Relaxed structures from a DFT study of an adlayer of iPr-dad on Al/Ni-terminated NiAl(110)

They can include metastable forms and reference structures, such as a clean host or a free molecule. Learned potentials proposed many of the starting structures, and made any amorphous part.

A slab (Al56C40H80N10Ni56), relaxed in rev-vdW-DF2 with the first 56 atoms held:
242
Lattice="14.112 0 0 -4.704 11.6418 0 0 0 27.5" pbc="T T F"
Ni 0 0 6
Ni 7.056 0 6
Al 4.704 0.832 6
Al 11.76 0.832 6
Ni 2.352 1.663 6
Ni 9.408 1.663 6
Al 0 2.495 6
Al 7.056 2.495 6
Ni 4.704 3.326 6
Ni 11.76 3.326 6
Al 2.352 4.158 6
Al 9.408 4.158 6
Ni 0 4.989 6
Ni 7.056 4.989 6
Al -2.352 5.821 6
Al 4.704 5.821 6
Ni 2.352 6.652 6
Ni 9.408 6.652 6
Al 0 7.484 6
Al 7.056 7.484 6
Ni -2.352 8.316 6
Ni 4.704 8.316 6
Al 2.352 9.147 6
Al 9.408 9.147 6
Ni 0 9.979 6
Ni 7.056 9.979 6
Al -2.352 10.81 6
Al 4.704 10.81 6
Ni 3.528 0 8.037
Ni 10.584 0 8.037
Al 1.176 0.832 8.037
Al 8.232 0.832 8.037
Ni 5.88 1.663 8.037
Ni 12.936 1.663 8.037
Al 3.528 2.495 8.037
Al 10.584 2.495 8.037
Ni 1.176 3.326 8.037
Ni 8.232 3.326 8.037
Al -1.176 4.158 8.037
Al 5.88 4.158 8.037
Ni 3.528 4.989 8.037
Ni 10.584 4.989 8.037
Al 1.176 5.821 8.037
Al 8.232 5.821 8.037
Ni -1.176 6.652 8.037
Ni 5.88 6.652 8.037
Al 3.528 7.484 8.037
Al 10.584 7.484 8.037
Ni 1.176 8.316 8.037
Ni 8.232 8.316 8.037
Al -1.176 9.147 8.037
Al 5.88 9.147 8.037
Ni -3.528 9.979 8.037
Ni 3.528 9.979 8.037
Al 1.176 10.81 8.037
Al 8.232 10.81 8.037
Al 11.767 0.85 10.014
Ni 2.385 1.694 10.01
Ni 9.431 1.68 9.99
Al 7.046 2.472 10.002
Ni 4.74 3.291 10.019
Al 2.359 4.193 9.986
Al 9.409 4.16 9.986
Ni 7.07 4.993 10.036
Al 4.688 5.819 9.995
Al 4.7 10.794 9.982
Ni 2.312 11.606 10.048
Al 4.7 0.83 10.083
Al -0.01 2.529 10.07
Ni 11.791 3.357 10.126
Al -2.363 5.85 10.07
Al 7.042 7.485 10.055
Ni -2.399 8.346 10.132
Ni 4.68 8.324 10.093
Al 2.294 9.105 10.088
Al 9.371 9.151 10.078
Ni 0.006 10.03 10.131
Al -2.351 10.841 10.076
Ni 9.366 11.636 10.082
Ni -0.012 5.047 10.153
Ni 9.376 6.642 10.193
Ni 2.317 6.659 10.155
Al -0.015 7.527 10.155
Ni 7.034 9.943 10.18
Ni 8.235 3.285 11.847
Ni 1.294 3.446 11.905
Ni 10.548 4.82 11.927
Ni 3.561 4.952 11.881
Ni 5.801 6.617 11.905
Ni 3.528 10.01 11.889
Ni 5.839 11.63 11.858
Al 8.297 0.829 11.957
Al 1.194 0.901 11.959
Ni 12.887 1.609 12.005
Ni 5.897 1.758 12.016
Ni -3.551 10.02 12.02
Ni 3.498 0.194 12.139
Al 3.546 2.578 12.128
Al 5.864 4.185 12.085
Ni -1.235 6.637 12.078
Ni 8.179 8.18 12.072
Al -1.243 9.252 12.141
Al 10.622 2.458 12.204
Al 3.496 7.446 12.231
Al 10.538 7.5 12.193
Ni 1.018 8.595 12.208
Al 8.178 10.871 12.185
Al -1.09 4.205 12.311
Al 8.156 5.747 12.315
Al 1.275 10.927 12.296
Al 1.226 5.947 12.373
Al 5.767 9.174 12.357
N 5.777 0.632 13.711
N 11.226 6.622 13.719
N 9.259 10.31 13.68
H 12.815 1.294 13.846
H 1.265 2.323 13.833
N 2.307 6.916 13.813
C 10.702 5.243 13.867
C 8.924 8.956 13.925
C 12.229 2.276 13.987
H 8.046 2.366 13.964
N -1.061 3.438 14.039
C 7.609 8.454 14.027
C 4.352 0.5 14.05
H 8.624 0.666 14.1
C 1.682 8.252 14.093
H 2.513 9.001 14.137
N 6.42 9.214 14.096
H 11.46 4.614 14.341
N 8.311 5.49 14.29
H -0.593 11.08 14.278
H 0.89 0.304 14.35
H 6.393 3.611 14.393
H 3.398 5.266 14.356
H 9.708 8.337 14.36
H 7.581 7.461 14.467
H 4.299 10.525 14.47
C 8.011 1.45 14.581
C 9.479 5.046 14.635
H -0.321 6.588 14.628
H 4.863 7.342 14.68
H -2.279 10.02 14.661
H 0.385 4.589 14.837
H 6.435 6.113 14.827
H -2.089 8.195 14.818
C -4.203 11.027 14.814
C 6.609 1.014 14.89
C 1.184 2.657 14.882
C 3.024 6.157 14.902
H 10.857 0.954 15.001
C -0.001 3.586 15.049
C -2.35 7.148 15
C 11.274 1.981 15.067
H 2.127 3.168 15.103
C 3.749 1.182 15.208
H 6.088 1.867 15.332
C 7.188 5.44 15.26
H 2.768 0.736 15.414
C 6.561 4.076 15.376
H -1.347 5.35 15.408
C -1.102 6.407 15.381
C 6.158 9.903 15.365
C -3.045 10.256 15.408
H 6.749 10.832 15.368
H 8.539 1.677 15.515
H 1.109 1.783 15.534
H 9.585 4.434 15.544
C 4.216 6.907 15.458
C 1.182 8.415 15.499
C 4.699 10.287 15.467
H 2.33 10.656 15.642
H 12.879 0.406 15.712
H 5.585 4.131 15.87
H 9.77 7.355 15.944
H -3.412 9.338 15.874
H 4.095 9.47 15.874
N 4.241 2.05 16.032
N 11.017 2.788 16.042
H 7.202 3.412 15.973
H 1.12 5.821 15.982
N 0.201 9.065 15.993
C 9.015 11.41 15.991
C 1.869 11.592 15.966
C 2.193 5.676 16.108
H 4.805 6.22 16.081
H 3.882 7.714 16.122
H 4.564 11.153 16.126
C 10.783 7.01 16.172
H 1.93 8.002 16.192
H -2.574 10.835 16.209
H 0.829 11.39 16.219
H 2.374 4.613 16.293
H -0.737 6.71 16.368
C -0.379 3.507 16.543
H 10.724 5.959 16.49
H 8.643 10.517 16.507
H 7.632 8.849 16.609
C 6.566 9.111 16.61
H 0.212 0.324 16.725
C 7.56 5.897 16.671
H 8.034 6.881 16.7
H 5.988 8.184 16.698
H -0.644 2.479 16.817
H -1.212 4.15 16.832
H 7.084 0.313 16.875
H 9.26 2.124 17.048
H 2.485 6.206 17.027
H -2.964 7.574 17.037
H 2.476 2.551 17.115
H 0.51 3.786 17.134
H 8.234 5.17 17.145
H 10.972 0.25 17.178
C 3.534 2.282 17.302
C 10.33 2.345 17.258
H 6.65 5.938 17.288
H 4.211 4.358 17.479
C 0.226 9.302 17.462
H 6.373 9.717 17.509
H 0.164 10.396 17.555
H 3.054 0.179 17.704
H -1.932 9.122 17.659
H 2.401 9.284 17.816
C 10.95 1.088 17.882
H 9.964 4.413 17.872
C 4.209 3.427 18.059
C 3.537 1.035 18.194
H 11.984 1.296 18.2
H -1.038 7.671 18.201
C -1.024 8.771 18.162
C 1.474 8.874 18.245
H 5.255 3.162 18.283
C 10.364 3.479 18.287
H 1.571 7.779 18.311
H 4.572 0.752 18.443
H 11.401 3.672 18.603
H 10.375 0.775 18.767
H 3.689 3.622 19.01
H 2.999 1.234 19.134
H 9.774 3.215 19.177
H -1.047 9.141 19.199
H 1.387 9.256 19.273
